Relaxed structures from a DFT study of these cases:
- interstitial Cl in Ru2Al3 (I4/mmm)
- a neutral Al vacancy in Ru2Al3 (I4/mmm); the lowest of the inequivalent Al sites
- Cl trapped at a vacancy of Al in Ru2Al3 (I4/mmm); the lowest of the inequivalent Al sites
- a neutral Ru vacancy in Ru2Al3 (I4/mmm)
- Cl trapped at a vacancy of Ru in Ru2Al3 (I4/mmm)
- Cl migration by the interstitial mechanism in Ru2Al3 (I4/mmm)

They can include metastable forms, forms that only their symmetry keeps from distorting, and reference structures, such as a clean host or a free molecule. Many lattices were held, and may come from another functional. Learned potentials proposed many of the starting structures, and made any amorphous part.

A supercell (75 Al, 1 Cl and 49 Ru atoms), relaxed in r2SCAN:
125
Lattice="7.6993 -7.6993 -7.1388 7.6993 7.6993 7.1388 -7.6993 -7.6993 7.1388" pbc="T T T"
Ru 6.16 -9.141 -5.592
Ru 9.142 -6.159 -5.592
Al 3.066 -9.252 -2.766
Al 3.066 -3.066 -2.766
Al 9.253 -3.066 -2.766
Cl 6.16 -6.159 -2.557
Ru 4.666 -7.652 -1.571
Ru 7.653 -7.652 -1.571
Ru 4.666 -4.666 -1.571
Ru 7.653 -4.665 -1.571
Ru 4.617 -10.762 -1.516
Ru 10.763 -4.616 -1.516
Al 0.107 -12.211 -0.065
Al 0.107 -0.106 -0.066
Al 12.212 -0.106 -0.066
Al 3.082 -12.31 -0.008
Al 0.008 -9.237 -0.008
Al 3.084 -9.234 0.005
Al 0.01 -6.159 -0.006
Al 3.064 -6.159 0.011
Al 0.008 -3.081 -0.008
Al 3.084 -3.084 0.005
Al 6.16 -3.064 0.011
Al 9.235 -3.083 0.005
Al 12.311 -3.081 -0.008
Al 3.082 -0.008 -0.008
Al 6.16 -0.01 -0.006
Al 9.237 -0.008 -0.008
Al 6.16 -6.158 0.148
Ru -1.54 -10.876 1.547
Ru 1.545 -10.774 1.502
Ru -1.539 -7.712 1.503
Ru 1.54 -7.699 1.511
Ru 4.62 -7.698 1.51
Ru -1.54 -4.606 1.503
Ru 1.54 -4.618 1.511
Ru 4.621 -4.619 1.511
Ru 7.699 -4.619 1.51
Ru 1.545 -1.544 1.502
Ru 4.62 -1.539 1.511
Ru 7.7 -1.539 1.511
Ru 10.775 -1.544 1.502
Ru 4.606 1.54 1.502
Ru 7.713 1.54 1.503
Ru 10.877 1.54 1.546
Al 3.087 -12.307 2.755
Al 0.072 -12.247 2.819
Al 0.011 -9.232 2.755
Al 3.085 -9.234 2.775
Al -0.006 -6.159 2.764
Al 3.077 -6.159 2.77
Al 6.16 -6.159 2.775
Al 0.012 -3.086 2.755
Al 3.085 -3.084 2.775
Al 6.16 -3.076 2.771
Al 9.235 -3.084 2.775
Al 12.308 -3.086 2.755
Al 0.073 -0.072 2.819
Al 12.247 -0.072 2.819
Al 3.087 -0.011 2.755
Al 6.16 0.007 2.764
Al 9.233 -0.011 2.755
Al -1.54 -10.706 4.339
Al -1.539 -1.613 4.339
Al 1.614 1.54 4.339
Al 10.706 1.54 4.338
Al -4.614 -7.692 4.362
Al -1.54 -7.706 4.363
Al 1.535 -7.692 4.362
Al 4.625 -7.694 4.373
Al 7.695 -7.694 4.373
Al -4.614 -4.626 4.362
Al -1.54 -4.612 4.363
Al 1.535 -4.626 4.362
Al 4.625 -4.624 4.373
Al 7.695 -4.624 4.373
Al 1.554 -1.553 4.373
Al 4.627 -1.534 4.362
Al 7.693 -1.534 4.362
Al 4.613 1.54 4.363
Al 7.707 1.54 4.363
Al 4.627 4.615 4.362
Al 7.693 4.615 4.361
Ru -3.082 -9.255 5.622
Ru 0.003 -9.255 5.623
Ru 3.068 -9.251 5.6
Ru -3.074 -6.159 5.624
Ru -0.005 -6.159 5.624
Ru 3.079 -6.159 5.644
Ru 0.003 -3.063 5.623
Ru 3.068 -3.067 5.601
Ru 6.16 -3.078 5.644
Ru 9.252 -3.067 5.601
Ru 3.063 -0.003 5.623
Ru 6.16 0.006 5.624
Ru 9.256 -0.003 5.623
Ru 6.16 3.075 5.623
Ru 9.256 3.083 5.622
Ru 6.16 -6.159 5.76
Al -1.54 -4.609 7.133
Al 1.538 -4.611 7.131
Al 4.513 -4.512 7.074
Al -1.539 -1.555 7.149
Al 1.536 -1.535 7.144
Al 4.612 -1.537 7.131
Al 1.556 1.541 7.15
Al 4.61 1.54 7.133
Al 6.16 -6.16 8.415
Ru -3.079 -3.079 8.65
Ru 3.075 -3.075 8.641
Ru 0 0.001 8.649
Ru 3.081 0 8.649
Ru 3.081 3.081 8.65
Ru 0.001 -3.079 8.65
Al -1.54 -4.625 9.903
Al 1.533 -4.608 9.894
Al -1.539 -1.542 9.909
Al 1.536 -1.535 9.914
Al 4.608 -1.533 9.894
Al 1.543 1.541 9.909
Al 4.626 1.54 9.903
Al 4.548 -4.548 9.958
Ru 1.553 -1.552 12.739
Ru -1.539 -1.54 12.782
Ru 1.541 1.54 12.783
